Relaxed structures: P63/mmc V2GaC(0001) on Pmn21 Cu2ZnSiS4(110)

8 cells of V2GaC(0001) on 1 of Cu2ZnSiS4(110), with [11-20] along [001]; the film is strained by +4.7% and −4.0% in the plane and −0.2% along its normal. The learned potential PET-MAD placed the film on the substrate, for up to three pairs of terminations. DFT then relaxed up to 6 Å on each side of the interface, with the rest of the substrate held and the rest of the film rigid, and the same atoms of each slab alone.

The interface (16 C, 16 Cu, 16 Ga, 32 S, 8 Si, 32 V and 8 Zn atoms), relaxed in r2SCAN+rVV10:
128
Lattice="6.0986 0 0 0 9.6847 0 0 0 44.8" pbc="T T F"
S 3.768 2.814 7.126
S 0.771 5.22 7.635
Zn 5.893 3.181 7.806
Cu 2.88 4.635 8.055
S 3.729 9.221 8.214
S 0.944 1.41 8.625
Si 3.114 1.481 8.673
Cu 5.805 9.257 8.885
S 4.022 5.851 9.523
Si 0.067 5.767 9.571
S 0.847 7.716 9.973
Cu 3.129 7.932 9.957
S 3.796 2.167 10.63
Cu 6.082 2.218 10.557
S 0.742 4.353 11.044
Zn 3.09 4.367 11.062
Zn 0.041 8.439 12.047
S 3.818 8.405 12.06
Cu 3.031 0.831 12.344
S 0.771 0.943 12.384
Cu 6.08 5.018 13.092
S 3.82 5.072 13.198
S 0.954 7.02 13.598
Si 3.094 7.062 13.551
Si 0.045 1.554 14.31
S 4.003 1.596 14.263
S 0.771 3.543 14.663
Cu 3.031 3.598 14.769
S 3.82 7.673 15.477
Cu 6.08 7.785 15.517
S 0.752 0.226 15.825
Zn 3.087 0.194 15.862
Zn 0.037 4.214 16.8
S 3.802 4.182 16.837
Cu 3.031 6.308 17.145
S 0.771 6.42 17.185
Cu 6.08 0.81 17.893
S 3.82 0.864 17.998
S 0.954 2.812 18.399
Si 3.094 2.854 18.351
Si 0.045 7.031 19.111
S 4.003 7.073 19.063
S 0.771 9.02 19.464
Cu 3.031 9.075 19.57
S 3.794 3.43 20.326
Cu 6.05 3.495 20.347
S 0.779 5.627 20.548
Zn 3.112 5.642 20.655
S 3.845 0.132 21.497
Zn 0.062 0.158 21.602
Cu 3.005 2.168 22.176
S 0.741 2.355 22.193
Cu 5.956 6.567 22.32
S 3.829 6.362 22.768
S 1.043 8.285 22.994
Si 3.195 8.473 23.053
Si 6.036 2.674 24.197
S 3.916 2.679 24.276
Zn 3.676 0.287 24.946
Cu 3.511 5.929 25.028
S 0.576 4.515 25.175
Cu 2.051 8.021 25.157
S 0.62 0.936 25.331
S 5.248 7.891 25.49
V 5.241 0.091 27.034
V 0.63 2.635 27.011
V 3.71 2.589 26.961
V 2.098 5.036 27.022
V 2.111 0.172 27.079
V 5.253 5.016 27.053
V 3.676 7.394 27.104
V 0.616 7.409 27.163
C 3.68 4.219 28.046
C 2.174 1.833 28.068
C 5.193 1.822 28.06
C 3.661 9.06 28.147
C 0.622 4.235 28.191
C 2.145 6.609 28.208
C 5.202 6.617 28.22
C 0.624 9.053 28.194
V 0.621 1.044 29.217
V 3.689 1.03 29.193
V 2.171 3.437 29.187
V 5.187 3.437 29.215
V 3.674 5.825 29.245
V 0.625 5.843 29.301
V 2.155 8.272 29.267
V 5.188 8.291 29.287
Ga 2.15 0.271 31.314
Ga 5.204 0.281 31.324
Ga 0.632 2.678 31.317
Ga 3.671 2.669 31.311
Ga 2.163 5.071 31.338
Ga 5.185 5.072 31.338
Ga 0.626 7.527 31.346
Ga 3.671 7.509 31.34
V 0.626 1.008 33.405
V 3.675 1.008 33.405
V 2.151 3.429 33.405
V 5.2 3.429 33.405
V 0.626 5.85 33.405
V 3.675 5.85 33.405
V 2.151 8.271 33.405
V 5.2 8.271 33.405
C 2.152 1.797 34.504
C 5.201 1.797 34.504
C 0.627 4.218 34.504
C 3.676 4.218 34.504
C 2.152 6.639 34.504
C 5.201 6.639 34.504
C 0.627 9.06 34.504
C 3.676 9.06 34.504
V 2.154 0.162 35.596
V 5.203 0.162 35.596
V 0.629 2.584 35.596
V 3.679 2.584 35.596
V 2.154 5.005 35.596
V 5.203 5.005 35.596
V 0.629 7.426 35.596
V 3.679 7.426 35.596
Ga 0.632 0.966 37.677
Ga 3.681 0.966 37.677
Ga 2.156 3.387 37.677
Ga 5.206 3.387 37.677
Ga 0.632 5.808 37.677
Ga 3.681 5.808 37.677
Ga 2.156 8.23 37.677
Ga 5.206 8.23 37.677

The strained slab of P63/mmc V2GaC(0001) alone (16 C, 16 Ga and 32 V atoms), relaxed in r2SCAN+rVV10:
64
Lattice="6.0986 0 0 0 9.6847 0 0 0 24" pbc="T T F"
V 2.155 0.148 6.708
V 5.204 0.148 6.708
V 0.63 2.569 6.708
V 3.68 2.569 6.708
V 2.155 4.99 6.708
V 5.204 4.99 6.708
V 0.63 7.412 6.708
V 3.68 7.412 6.708
C 2.155 1.801 7.731
C 5.204 1.801 7.731
C 0.63 4.222 7.731
C 3.68 4.222 7.731
C 2.155 6.643 7.731
C 5.204 6.643 7.731
C 0.63 9.065 7.731
C 3.68 9.065 7.731
V 0.63 1.023 8.861
V 3.68 1.023 8.861
V 2.155 3.445 8.861
V 5.204 3.445 8.861
V 0.63 5.866 8.861
V 3.68 5.866 8.861
V 2.155 8.287 8.861
V 5.204 8.287 8.861
Ga 2.156 0.26 10.954
Ga 5.205 0.26 10.954
Ga 0.631 2.682 10.954
Ga 3.68 2.682 10.954
Ga 2.156 5.103 10.954
Ga 5.205 5.103 10.954
Ga 0.631 7.524 10.954
Ga 3.68 7.524 10.954
V 0.631 1.012 13.027
V 3.68 1.012 13.027
V 2.156 3.434 13.027
V 5.205 3.434 13.027
V 0.631 5.855 13.027
V 3.68 5.855 13.027
V 2.156 8.276 13.027
V 5.205 8.276 13.027
C 2.157 1.801 14.126
C 5.206 1.801 14.126
C 0.632 4.223 14.126
C 3.682 4.223 14.126
C 2.157 6.644 14.126
C 5.206 6.644 14.126
C 0.632 9.065 14.126
C 3.682 9.065 14.126
V 2.159 0.167 15.218
V 5.208 0.167 15.218
V 0.635 2.588 15.218
V 3.684 2.588 15.218
V 2.159 5.009 15.218
V 5.208 5.009 15.218
V 0.635 7.431 15.218
V 3.684 7.431 15.218
Ga 0.637 0.971 17.299
Ga 3.686 0.971 17.299
Ga 2.162 3.392 17.299
Ga 5.211 3.392 17.299
Ga 0.637 5.813 17.299
Ga 3.686 5.813 17.299
Ga 2.162 8.234 17.299
Ga 5.211 8.234 17.299
